Relaxed surfaces of CuRh2Bi6 (Cm)

Miller indices refer to the conventional cell with roughly a = 6.6 Å, b = 11.5 Å, c = 6.1 Å, beta = 91.0°. A slab's termination, or an adsorbate's site, needn't be the most stable one. Unless it was free, the lattice is the bulk crystal's, which may come from another functional.

A (001) slab (18 Bi, 3 Cu and 6 Rh atoms), relaxed in r2SCAN with the first 9 atoms held:
27
Lattice="6.4815 0 0 3.2408 5.7827 0 0 0 30.5318" pbc="T T F"
Bi 6.348 0 13.4
Bi 3.159 1.943 14.271
Bi 6.4 3.84 14.271
Cu 1.538 0 15.523
Rh 5.606 1.487 15.485
Rh 8.846 4.296 15.485
Bi 4.006 0 17.132
Bi 7.729 2.247 17.085
Bi 4.488 3.536 17.085
Bi 0.073 0 7.19
Bi 3.197 1.947 8.081
Bi 6.438 3.836 8.081
Rh 5.666 1.466 9.249
Rh 2.425 4.317 9.249
Cu 1.62 0 9.355
Bi 1.314 2.261 10.849
Bi 4.555 3.522 10.849
Bi 4.065 0 10.902
Bi 6.314 0 19.636
Bi 3.094 1.948 20.552
Bi 6.334 3.835 20.552
Rh 5.547 1.472 21.741
Rh 8.788 4.311 21.741
Cu 1.485 0 21.766
Bi 3.884 0 23.329
Bi 7.693 2.243 23.308
Bi 4.452 3.54 23.308
